Relaxed structures from a DFT study of Se on Si's site at the intrinsic stacking fault on (111) in Si (Fd-3m)

They can include metastable forms, forms that only their symmetry keeps from distorting, and reference structures, such as a clean host or a free molecule. Many lattices were held, and may come from another functional. Learned potentials proposed many of the starting structures, and made any amorphous part.

A periodic cell with the fault and a point defect at one site (1 Se and 191 Si atoms), relaxed in r2SCAN:
192
Lattice="11.54 -6.6626 0 0 13.3252 0 0 0 25.1684" pbc="T T T"
Si 9.591 -3.316 2.324
Si 3.87 0.012 2.324
Si 7.694 -0.001 2.332
Si 11.539 -0.01 2.333
Si 1.947 3.343 2.324
Si 5.777 3.334 2.334
Si 9.616 3.301 2.324
Si 3.848 6.661 2.332
Si 7.669 6.675 2.324
Si 1.925 9.962 2.324
Si 5.762 9.996 2.333
Se 0 13.323 2.335
Si 5.774 -1.113 3.119
Si 9.614 -1.106 3.122
Si 3.855 2.224 3.12
Si 7.691 2.215 3.12
Si 1.925 5.554 3.119
Si 5.765 5.55 3.12
Si -0.001 8.872 3.119
Si 3.851 8.877 3.122
Si 7.684 8.887 3.119
Si 11.537 -4.258 3.18
Si 9.46 5.46 3.181
Si 2.082 12.118 3.181
Si 5.767 -1.11 5.474
Si 9.615 -1.116 5.475
Si -0.001 2.22 5.503
Si 3.849 2.221 5.476
Si 7.696 2.219 5.474
Si 1.924 5.547 5.474
Si 9.615 5.549 5.504
Si 5.772 5.552 5.474
Si -0.001 8.877 5.476
Si 3.843 8.882 5.475
Si 7.689 8.883 5.476
Si 1.924 12.211 5.503
Si 7.69 -2.221 6.261
Si 1.926 1.11 6.266
Si 5.772 1.11 6.261
Si 9.616 1.105 6.261
Si 0 4.445 6.267
Si 3.849 4.441 6.261
Si 7.688 4.437 6.267
Si 1.923 7.767 6.261
Si 5.767 7.772 6.261
Si 9.613 7.773 6.266
Si 0 11.098 6.266
Si 3.851 11.1 6.267
Si 7.691 -2.223 8.616
Si 11.539 -2.219 8.622
Si 1.924 1.109 8.619
Si 5.769 1.109 8.615
Si 9.616 1.108 8.616
Si 3.846 4.44 8.615
Si 7.688 4.437 8.622
Si 1.922 7.77 8.616
Si 5.769 7.772 8.616
Si 9.614 7.772 8.619
Si -0.001 11.101 8.619
Si 3.85 11.1 8.623
Si 9.615 -3.332 9.406
Si 3.848 -0.003 9.405
Si 7.693 -0.002 9.404
Si 1.923 3.331 9.405
Si 5.766 3.327 9.409
Si 9.615 3.328 9.406
Si -0.001 6.664 9.409
Si 3.846 6.661 9.404
Si 7.691 6.66 9.406
Si 1.923 9.99 9.406
Si 5.772 9.99 9.409
Si -0.001 13.324 9.403
Si 9.616 -3.333 11.777
Si 3.846 -0.001 11.777
Si 7.693 -0.001 11.776
Si 1.923 3.33 11.777
Si 5.768 3.329 11.779
Si 9.616 3.33 11.777
Si 0 6.662 11.779
Si 3.846 6.661 11.776
Si 7.693 6.661 11.777
Si 1.923 9.992 11.777
Si 5.771 9.992 11.779
Si 0 13.324 11.776
Si 7.694 -2.222 12.57
Si 1.923 1.109 12.569
Si 5.77 1.108 12.57
Si 9.616 1.109 12.569
Si 0 4.44 12.568
Si 3.845 4.441 12.57
Si 7.693 4.44 12.568
Si 1.924 7.772 12.57
Si 5.77 7.771 12.57
Si 9.616 7.772 12.569
Si 0 11.103 12.569
Si 3.846 11.103 12.568
Si 9.617 -5.553 14.941
Si 3.847 -2.222 14.939
Si 7.694 -2.222 14.941
Si 1.923 1.109 14.941
Si 5.77 1.109 14.941
Si 9.617 1.11 14.941
Si 0 4.44 14.939
Si 3.846 4.441 14.941
Si 7.694 4.441 14.939
Si 1.924 7.772 14.941
Si 5.77 7.772 14.941
Si 0 11.104 14.941
Si 5.77 -3.331 15.727
Si 9.618 -3.332 15.729
Si 0 -0.001 15.731
Si 3.847 -0.001 15.729
Si 7.694 -0.001 15.73
Si 1.923 3.33 15.729
Si 5.771 3.331 15.727
Si 9.617 3.331 15.729
Si 0 6.661 15.727
Si 3.847 6.662 15.73
Si 7.694 6.662 15.729
Si 1.924 9.994 15.729
Si 5.769 -3.331 18.08
Si 9.617 -3.332 18.083
Si 0 -0.001 18.085
Si 3.847 -0.001 18.082
Si 7.694 0 18.083
Si 1.924 3.33 18.083
Si 5.772 3.332 18.08
Si 9.617 3.331 18.082
Si 0 6.66 18.08
Si 3.847 6.662 18.083
Si 7.694 6.662 18.082
Si 1.924 9.993 18.082
Si 7.692 -4.441 18.862
Si 1.924 -1.111 18.869
Si 5.77 -1.111 18.866
Si 9.618 -1.111 18.866
Si 0.001 2.221 18.869
Si 3.85 2.222 18.862
Si 7.694 2.221 18.866
Si 1.924 5.551 18.866
Si 5.771 5.552 18.866
Si 9.617 5.552 18.869
Si 0.001 8.881 18.862
Si 3.847 8.883 18.866
Si 7.688 -4.439 21.215
Si 1.925 -1.112 21.225
Si 5.77 -1.111 21.221
Si 9.617 -1.111 21.221
Si 0 2.222 21.225
Si 3.853 2.224 21.215
Si 7.694 2.22 21.221
Si 1.924 5.552 21.221
Si 5.771 5.551 21.221
Si 9.616 5.551 21.226
Si 0.001 8.876 21.215
Si 3.847 8.883 21.221
Si 9.614 -5.551 22
Si 3.849 -2.222 22.006
Si 7.693 -2.22 22.004
Si 1.928 1.112 21.999
Si 5.772 1.11 22.004
Si 9.617 1.109 22.004
Si 0 4.443 22.006
Si 3.848 4.442 22.004
Si 7.693 4.44 22.006
Si 1.925 7.771 22.004
Si 5.769 7.773 22.004
Si 0.001 11.1 22
Si 9.594 -5.539 24.353
Si 3.849 -2.222 24.361
Si 7.69 -2.218 24.358
Si 1.948 1.123 24.352
Si 5.775 1.111 24.358
Si 9.616 1.105 24.359
Si 0.001 4.443 24.361
Si 3.851 4.444 24.359
Si 7.692 4.44 24.36
Si 1.925 7.767 24.358
Si 5.766 7.774 24.359
Si 0.001 11.076 24.353
Si 0.001 -0.001 24.958
Si 5.772 -3.333 25.147
Si 9.612 -3.325 25.142
Si 3.855 0 25.142
Si 7.693 -0.001 25.146
Si 1.928 3.337 25.142
Si 5.77 3.33 25.147
Si 9.613 3.323 25.142
Si 0.001 6.663 25.147
Si 3.847 6.661 25.146
Si 7.686 6.662 25.142
Si 1.928 9.985 25.143

A periodic cell with the fault and a point defect at one site (1 Se and 191 Si atoms), relaxed in r2SCAN:
192
Lattice="11.54 -6.6626 0 0 13.3252 0 0 0 25.1684" pbc="T T T"
Si 5.771 -3.331 2.334
Si 9.615 -3.324 2.337
Si 3.856 -0.001 2.338
Si 7.695 0 2.334
Si 1.929 3.338 2.338
Si 5.772 3.331 2.334
Si 9.614 3.325 2.337
Si 0.002 6.661 2.334
Si 3.849 6.662 2.334
Si 7.688 6.661 2.337
Si 1.93 9.987 2.337
Si 0.002 0.001 2.524
Si 7.694 -4.442 3.119
Si 1.948 -1.124 3.127
Si 5.776 -1.112 3.121
Si 9.617 -1.105 3.122
Si 0.002 2.249 3.128
Si 3.849 2.221 3.121
Si 7.691 2.217 3.122
Si 5.767 5.55 3.122
Si 9.595 5.538 3.128
Si 1.927 5.557 3.122
Si 0.002 8.882 3.12
Si 3.853 8.879 3.122
Si 7.693 -4.441 5.474
Si 1.928 -1.113 5.48
Si 5.772 -1.111 5.476
Si 9.617 -1.109 5.476
Si 0.001 2.225 5.48
Si 3.849 2.221 5.475
Si 7.694 2.219 5.476
Si 9.614 5.55 5.481
Si 1.925 5.553 5.476
Si 5.77 5.551 5.476
Si 0.002 8.882 5.474
Si 3.849 8.882 5.477
Si 9.617 -5.552 6.254
Si 3.854 -2.225 6.265
Si 7.695 -2.221 6.258
Si 1.925 1.111 6.254
Si 5.771 1.11 6.258
Si 9.618 1.11 6.258
Si 0.001 4.449 6.265
Si 3.848 4.441 6.258
Si 7.688 4.438 6.265
Si 1.925 7.773 6.258
Si 5.771 7.772 6.258
Si 0.001 11.103 6.254
Si 9.618 -5.553 8.609
Si 3.851 -2.223 8.616
Si 7.695 -2.222 8.612
Si 1.925 1.11 8.609
Si 5.77 1.11 8.612
Si 9.617 1.11 8.612
Si 0.001 4.445 8.616
Si 3.847 4.441 8.612
Si 7.691 4.439 8.616
Si 1.924 7.773 8.612
Si 5.771 7.772 8.612
Si 0.001 11.103 8.609
Si 5.774 -3.333 9.403
Si 9.618 -3.332 9.399
Si 0.001 -0.001 9.398
Si 3.848 -0.001 9.399
Si 7.694 -0.001 9.399
Si 1.924 3.33 9.399
Si 5.768 3.33 9.403
Si 9.618 3.331 9.399
Si 0.001 6.665 9.403
Si 3.847 6.662 9.399
Si 7.695 6.662 9.399
Si 1.925 9.994 9.4
Si 5.773 -3.333 11.773
Si 9.618 -3.333 11.771
Si 0.002 -0.001 11.77
Si 3.848 0 11.771
Si 7.695 0 11.771
Si 1.925 3.33 11.771
Si 5.77 3.33 11.773
Si 9.619 3.331 11.771
Si 0.001 6.664 11.773
Si 3.848 6.663 11.771
Si 7.695 6.662 11.771
Si 1.925 9.993 11.771
Si 9.619 -5.554 12.563
Si 3.849 -2.222 12.561
Si 7.696 -2.221 12.564
Si 1.925 1.109 12.563
Si 5.771 1.11 12.564
Si 9.617 1.111 12.564
Si 0.001 4.441 12.561
Si 3.847 4.442 12.564
Si 7.694 4.441 12.561
Si 1.925 7.773 12.564
Si 5.772 7.771 12.564
Si 0.002 11.103 12.564
Si 9.619 -5.553 14.935
Si 3.848 -2.221 14.933
Si 7.695 -2.221 14.936
Si 1.926 1.11 14.935
Si 5.772 1.111 14.935
Si 9.618 1.11 14.936
Si 0.002 4.44 14.932
Si 3.848 4.442 14.935
Si 7.696 4.442 14.932
Si 1.925 7.772 14.936
Si 5.772 7.773 14.936
Si 0.002 11.104 14.936
Si 5.771 -3.331 15.721
Si 9.619 -3.331 15.723
Si 0.003 -0.001 15.723
Si 3.849 0 15.723
Si 7.695 0 15.724
Si 1.925 3.331 15.723
Si 5.774 3.333 15.721
Si 9.618 3.331 15.723
Si 0.002 6.66 15.721
Si 3.849 6.663 15.724
Si 7.696 6.662 15.723
Si 1.926 9.994 15.723
Si 5.77 -3.33 18.073
Si 9.618 -3.33 18.076
Si 0.002 0 18.078
Si 3.851 0 18.076
Si 7.695 0 18.078
Si 1.927 3.332 18.076
Si 5.775 3.333 18.073
Si 9.619 3.33 18.076
Si 0.002 6.66 18.073
Si 3.849 6.663 18.078
Si 7.694 6.663 18.076
Si 1.927 9.992 18.076
Si 7.693 -4.44 18.855
Si 1.927 -1.111 18.858
Si 5.773 -1.111 18.862
Si 9.62 -1.11 18.862
Si 0.002 2.222 18.858
Si 3.853 2.223 18.855
Si 7.695 2.221 18.862
Si 1.925 5.553 18.862
Si 5.772 5.551 18.862
Si 9.618 5.552 18.859
Si 0.003 8.88 18.854
Si 3.85 8.884 18.862
Si 7.691 -4.44 21.213
Si 1.929 -1.113 21.212
Si 5.775 -1.112 21.218
Si 9.619 -1.108 21.218
Si 0.002 2.225 21.212
Si 3.854 2.223 21.212
Si 7.693 2.219 21.218
Si 1.926 5.555 21.218
Si 5.77 5.55 21.218
Si 9.616 5.55 21.213
Si 0.002 8.878 21.212
Si 3.852 8.881 21.218
Si 9.618 -5.551 21.977
Si 3.852 -2.223 22.004
Si 7.699 -2.222 22.005
Si 1.927 1.111 21.976
Si 5.77 1.108 22.005
Si 9.619 1.113 22.006
Si 0.003 4.445 22.004
Si 3.846 4.44 22.005
Si 7.693 4.44 22.004
Si 1.927 7.776 22.005
Si 5.775 7.77 22.006
Si 0.003 11.102 21.977
Si 9.46 -5.456 24.299
Si 2.081 1.2 24.299
Si 0.006 10.915 24.298
Si 3.859 -2.226 24.361
Si 7.692 -2.217 24.359
Si 5.777 1.11 24.36
Si 9.617 1.106 24.361
Si 3.852 4.445 24.36
Si 7.688 4.436 24.36
Si 0.003 4.452 24.361
Si 1.928 7.766 24.359
Si 5.769 7.773 24.361
Si 5.781 -3.335 25.148
Se 0.004 0.001 25.146
Si 7.694 -0.001 25.149
Si 5.766 3.327 25.147
Si 0.004 6.671 25.148
Si 3.849 6.661 25.149
Si 9.618 -3.301 25.155
Si 3.873 -0.015 25.156
Si 9.595 3.317 25.155
Si 1.926 3.359 25.156
Si 7.673 6.648 25.155
Si 1.952 9.976 25.155
